Relaxed point defects in CuZn14Al5Ga4V8N32 (P1)

Each is one defect in a periodic cell, named by the atoms that it adds and removes. Nearby atoms may have rearranged, and its site needn't be the most stable one. Unless it was free, the lattice is the bulk crystal's, which may come from another functional.

Li in place of one Zn atom (Al5CuGa4LiN32V8Zn13, charge +1, atomic moments summing to 1.7 μB), loosely relaxed in r2SCAN:
64
Lattice="5.4628 5.1367 -6.3707 -5.4899 5.1377 -6.3724 -5.4691 5.1895 6.3704" pbc="T T T"
N -1.972 9.733 -10.418
Zn -0.937 10.308 -8.763
Al 0.922 7.689 -8.748
N -0.887 7.175 -8.615
N -3.529 7.175 -7.211
N 1.899 7.161 -7.237
V -1.814 7.738 -7.15
N -3.552 12.319 -7.223
N -1.763 9.534 -7.086
Zn -3.648 10.307 -7.133
N -1.051 7.119 -5.573
Zn -4.586 7.701 -5.554
Zn 0.913 7.754 -5.591
Al -0.956 10.301 -5.56
Al 4.543 5.123 -5.543
Ga -0.93 5.158 -5.531
Zn -4.523 12.898 -5.549
N -4.592 4.615 -5.426
N 0.903 4.583 -5.449
N -4.591 9.726 -5.448
N -1.938 9.643 -4.078
N -1.948 4.646 -3.957
V 1.791 5.16 -3.974
Zn -7.315 7.72 -3.969
Al -1.891 7.738 -3.987
N -7.446 9.753 -4.032
V -3.7 10.302 -3.962
Zn -7.335 12.889 -3.964
V -3.672 5.151 -3.944
N -3.645 7.02 -3.867
N 1.749 6.953 -3.939
N -3.804 12.063 -3.882
N -4.487 4.453 -2.495
N 0.899 4.528 -2.466
N -4.493 9.612 -2.488
Ga 0.877 2.563 -2.361
N -0.955 7.244 -2.406
Al -4.551 7.734 -2.373
Ga 0.931 7.754 -2.385
Zn -6.404 10.325 -2.381
Zn -0.962 10.308 -2.418
Cu -0.959 5.218 -2.338
N -6.335 7.191 -2.28
N -0.927 1.966 -2.221
N -3.528 7.203 -0.879
V -1.805 2.524 -0.782
N -1.731 4.351 -0.759
Zn -3.622 5.16 -0.792
V -7.263 7.73 -0.777
V -1.814 7.762 -0.799
Zn -9.098 10.33 -0.778
Zn -3.631 10.323 -0.797
N -7.219 9.557 -0.699
N -1.739 9.553 -0.691
N -6.471 7.03 0.642
N -0.984 1.86 0.711
N -0.977 7.106 0.658
Ga -0.924 5.169 0.809
Zn -4.593 7.739 0.789
N -4.608 4.639 0.905
V -3.683 5.197 2.39
Li -7.346 7.704 2.407
N -3.727 7.003 2.453
N -4.483 4.555 3.881

Li in place of one Zn atom (Al5CuGa4LiN32V8Zn13, atomic moments summing to 0.8 μB), loosely relaxed in r2SCAN:
64
Lattice="5.4628 5.1367 -6.3707 -5.4899 5.1377 -6.3724 -5.4691 5.1895 6.3704" pbc="T T T"
N -1.952 9.846 -10.4
Al 0.935 7.7 -8.691
Zn -0.937 10.289 -8.744
N -0.821 7.139 -8.461
N 1.927 7.146 -7.221
N -3.504 7.158 -7.225
Zn -3.655 10.298 -7.188
N -3.573 12.332 -7.209
V -1.782 7.739 -7.097
N -1.749 9.544 -7.056
Zn -4.576 7.729 -5.596
Zn 0.915 7.74 -5.573
N 0.889 4.558 -5.463
Ga -0.93 5.149 -5.504
Al 4.508 5.13 -5.549
N -1.056 7.102 -5.504
N -4.615 9.788 -5.467
Al -0.933 10.283 -5.54
Zn -4.313 13.012 -5.522
N -4.635 4.618 -5.448
N -1.959 9.635 -4.062
N -2.021 4.572 -4.01
V 1.8 5.15 -3.966
Zn -7.361 7.627 -3.979
N -7.427 9.627 -3.968
V -3.702 10.306 -3.98
V -3.689 5.165 -3.948
N -3.663 7.038 -3.905
N 1.697 6.965 -3.905
Al -1.888 7.716 -3.922
N -3.776 12.115 -3.863
Li -7.134 13.124 -3.712
N -4.499 4.441 -2.503
N 0.996 4.464 -2.502
Al -4.61 7.765 -2.451
N -4.515 9.641 -2.531
Ga 0.893 7.81 -2.386
Zn -6.445 10.346 -2.378
Zn -0.947 10.282 -2.364
N -0.905 1.965 -2.301
Ga 0.916 2.557 -2.35
Cu -0.91 5.236 -2.341
N -6.364 7.187 -2.255
N -0.982 7.254 -2.311
N -3.623 7.226 -0.996
V -1.8 2.565 -0.789
Zn -3.627 5.165 -0.824
V -7.263 7.731 -0.773
V -1.936 7.725 -0.77
Zn -9.117 10.331 -0.788
Zn -3.64 10.313 -0.785
N -1.77 4.343 -0.734
N -7.227 9.527 -0.69
N -1.769 9.536 -0.67
N -0.963 1.881 0.679
N -6.452 7.038 0.722
Ga -0.996 5.102 0.847
Zn -4.521 7.737 0.785
N -4.599 4.624 0.881
N -1.714 6.941 0.92
N -2.949 6.896 1.782
V -3.601 5.201 2.321
Zn -7.304 7.754 2.423
N -4.475 4.624 3.876

Li in place of one Zn atom (Al20Cu4Ga16LiN128V32Zn55, charge -1), relaxed in r2SCAN:
256
Lattice="-10.9463 -10.3252 -0.0015 10.959 -10.3272 0.002 0.0271 -10.2745 12.7431" pbc="T T T"
N -0.949 -3.223 0.602
N -0.962 -18.773 0.694
N -6.476 -13.625 0.708
N -0.959 -13.552 0.677
N 4.475 -13.623 0.703
N -0.975 -8.447 0.703
Zn 0.923 -18.088 0.814
Ga -0.919 -15.489 0.796
Al 4.563 -15.506 0.814
Zn -4.559 -12.914 0.791
Zn 0.95 -12.873 0.81
Zn 6.422 -12.914 0.792
Ga -6.398 -10.32 0.845
Al -0.927 -10.327 0.823
Ga 4.565 -10.322 0.847
Al 10.01 -10.344 0.831
N -6.513 -8.357 0.814
N 4.441 -8.356 0.816
Zn 0.911 -7.751 0.816
Zn -4.535 -7.714 0.79
Zn 6.421 -7.721 0.795
Al 4.552 -5.183 0.819
Ga -0.935 -5.133 0.796
Zn 0.92 -2.543 0.814
N 0.924 -16.05 0.926
N -4.595 -16.013 0.911
N -4.573 -10.891 0.912
N 6.382 -10.893 0.904
N -10.075 -10.835 0.933
N 0.879 -10.841 0.93
N -4.609 -5.699 0.901
N 0.912 -5.719 0.928
N 3.563 -16.152 2.301
N -1.931 -16.044 2.347
N -7.459 -10.902 2.346
N -1.92 -10.868 2.319
N 3.49 -10.899 2.345
N 9.009 -10.836 2.319
N 3.556 -5.826 2.3
N -1.932 -5.697 2.344
V 1.826 -20.641 2.424
N -3.703 -18.816 2.443
Zn -1.823 -18.087 2.4
Al 3.619 -18.066 2.411
V -3.66 -15.47 2.397
V 1.814 -15.501 2.409
V 7.277 -15.461 2.396
N -3.693 -13.668 2.449
N 7.206 -13.703 2.445
Zn -7.327 -12.916 2.416
Zn -1.818 -12.888 2.407
Zn 3.643 -12.914 2.418
Li 9.123 -12.928 2.412
V -3.67 -10.311 2.409
V 1.819 -10.312 2.423
V 7.293 -10.321 2.409
N -3.707 -8.502 2.446
Zn -1.828 -7.72 2.397
Al 3.612 -7.738 2.41
V 1.801 -5.172 2.41
N 1.864 -18.766 2.503
N -9.227 -13.699 2.496
N 1.737 -13.702 2.495
N 1.856 -8.44 2.503
N 1.01 -21.344 3.881
N 1.014 -16.18 3.876
N -4.464 -16.108 3.887
N 6.483 -16.112 3.899
N 1.002 -11.02 3.881
N -4.472 -10.946 3.885
N 6.478 -10.947 3.893
N 1.003 -5.849 3.876
Zn -0.917 -20.669 3.955
N 4.533 -18.52 3.999
Ga -4.533 -18.056 3.981
Al 0.956 -18.066 4.001
Zn -6.39 -15.482 3.98
Zn -0.904 -15.474 3.983
Zn 4.57 -15.475 3.986
Al -10.01 -12.901 4.017
Ga -4.548 -12.873 3.989
Al 0.953 -12.902 4.009
Ga 6.424 -12.874 3.987
Zn -0.904 -10.309 3.969
Cu -6.393 -10.239 3.984
Cu 4.565 -10.241 3.981
N 4.524 -8.189 3.999
Ga -4.541 -7.716 3.986
Al 0.947 -7.73 3.998
Zn -0.926 -5.115 3.976
N -0.828 -18.61 4.112
N -6.366 -13.477 4.088
N 4.585 -13.471 4.098
N -0.844 -13.441 4.135
N -0.838 -8.278 4.104
N 10.128 -13.449 4.218
N -3.504 -18.603 5.525
N 1.96 -18.587 5.498
N -9.004 -13.434 5.505
N -3.489 -13.429 5.527
N 1.935 -13.439 5.503
N 7.46 -13.436 5.533
N -3.512 -8.277 5.525
N 1.952 -8.258 5.494
V -1.762 -23.194 5.609
N 3.755 -21.441 5.641
Zn -3.6 -20.635 5.575
Zn 1.891 -20.636 5.569
V -1.763 -18.064 5.589
V -7.262 -18.034 5.572
V 3.691 -18.036 5.573
Zn -9.079 -15.46 5.587
Zn -3.601 -15.469 5.597
Zn 1.875 -15.463 5.592
Zn 7.35 -15.462 5.596
V -7.26 -12.891 5.594
V -1.773 -12.871 5.6
V 3.689 -12.894 5.595
N 3.747 -11.116 5.64
Zn -3.616 -10.297 5.579
Zn 1.887 -10.305 5.569
V -1.771 -7.733 5.591
N -1.699 -21.394 5.673
N -1.718 -16.254 5.653
N 9.236 -16.26 5.659
N -7.193 -16.23 5.677
N 3.76 -16.233 5.682
N -1.714 -11.079 5.667
N -6.42 -18.687 7.046
N 4.531 -18.687 7.049
N -0.984 -18.762 7.079
N -6.43 -13.586 7.072
N 4.52 -13.584 7.075
N -0.99 -8.439 7.076
N -1.007 -23.821 7.207
Zn 0.958 -23.186 7.164
Al -0.903 -20.646 7.188
Ga 4.572 -20.623 7.167
Zn -4.509 -18.009 7.178
Zn 0.929 -18.05 7.159
Zn 6.44 -18.009 7.181
Al -6.387 -15.468 7.19
Ga -0.906 -15.459 7.215
Al 4.566 -15.465 7.193
Ga 10.049 -15.449 7.216
N -1.018 -13.494 7.18
Zn -4.541 -12.898 7.185
Zn 0.959 -12.856 7.165
Zn 6.416 -12.901 7.178
Al -0.909 -10.32 7.187
Ga 4.566 -10.299 7.164
Zn 0.924 -7.722 7.156
N -4.541 -21.187 7.3
N 0.899 -21.153 7.287
N -10.031 -16.026 7.282
N -4.581 -15.979 7.296
N 0.919 -16.028 7.284
N 6.372 -15.979 7.304
N -4.547 -10.862 7.293
N 0.89 -10.827 7.283
N -1.901 -21.29 8.676
N 3.559 -21.178 8.72
N -7.378 -16.003 8.689
N -1.969 -16.042 8.715
N 3.574 -16.003 8.692
N 8.983 -16.04 8.718
N -1.907 -10.963 8.667
N 3.554 -10.851 8.718
V 1.829 -25.776 8.782
N 1.794 -23.965 8.821
Al -1.841 -23.204 8.784
Zn 3.677 -23.209 8.774
V -3.652 -20.639 8.78
V 1.829 -20.603 8.769
V 7.302 -20.639 8.779
N -9.158 -18.801 8.817
N 1.793 -18.802 8.821
Zn -1.829 -18.056 8.786
Zn 9.124 -18.055 8.785
Zn -7.285 -18.021 8.779
Zn 3.669 -18.023 8.779
V -3.641 -15.452 8.79
V 7.311 -15.452 8.796
V 1.822 -15.449 8.781
N 1.789 -13.639 8.817
Al -1.844 -12.876 8.778
Zn 3.671 -12.883 8.773
V 1.825 -10.278 8.768
N -3.598 -23.905 8.877
N -3.731 -18.84 8.863
N 7.222 -18.84 8.866
N -3.601 -13.58 8.87
N -4.45 -21.316 10.249
N 6.504 -21.317 10.243
N -4.458 -16.159 10.245
N 1.025 -26.408 10.257
N 1.025 -21.243 10.261
N 6.493 -16.159 10.254
N 1.02 -16.081 10.258
Zn -6.362 -15.449 10.341
Zn 4.589 -15.45 10.344
N -0.925 -13.328 10.349
N 1.024 -10.917 10.258
Cu -0.897 -25.703 10.358
N -0.927 -23.655 10.375
Al -4.503 -23.2 10.373
Ga 0.956 -23.186 10.359
Zn -6.366 -20.607 10.356
Zn -0.901 -20.617 10.357
Zn 4.589 -20.61 10.359
Ga -10.013 -18.008 10.359
Al -4.512 -18.04 10.377
Ga 0.94 -18.007 10.365
Al 6.441 -18.041 10.382
Cu -0.903 -15.377 10.356
Al -4.505 -12.876 10.373
Ga 0.946 -12.864 10.358
Zn -0.907 -10.293 10.357
N 4.663 -23.742 10.48
N -6.31 -18.576 10.506
N -0.877 -18.614 10.461
N 4.642 -18.577 10.51
N 10.076 -18.613 10.459
N 4.656 -13.416 10.482
Zn -3.57 -25.774 11.94
N -3.503 -23.724 11.87
N 1.984 -23.739 11.899
V -1.772 -23.173 11.947
N -8.953 -18.564 11.897
N -3.53 -18.577 11.871
N 1.998 -18.563 11.904
N 7.425 -18.575 11.873
Zn -3.578 -15.443 11.942
N -3.513 -13.408 11.862
N 1.983 -13.408 11.898
V -1.776 -12.845 11.937
V -1.769 -28.359 11.964
N -1.708 -26.58 12.012
N 3.779 -26.543 12.039
Zn 1.881 -25.76 11.954
V -7.228 -23.195 11.964
V 3.726 -23.196 11.965
N -7.184 -21.388 12.025
N 3.769 -21.389 12.028
N 9.253 -21.359 12.046
Zn -9.073 -20.606 11.975
Zn -3.589 -20.599 11.966
Zn 1.885 -20.604 11.975
Zn 7.371 -20.605 11.968
V -7.237 -18.008 11.973
V -1.778 -18.032 11.965
V 3.716 -18.008 11.979
N -1.715 -16.26 12.01
N 3.774 -16.215 12.042
Zn 1.87 -15.431 11.958
N -1.703 -21.37 12.054
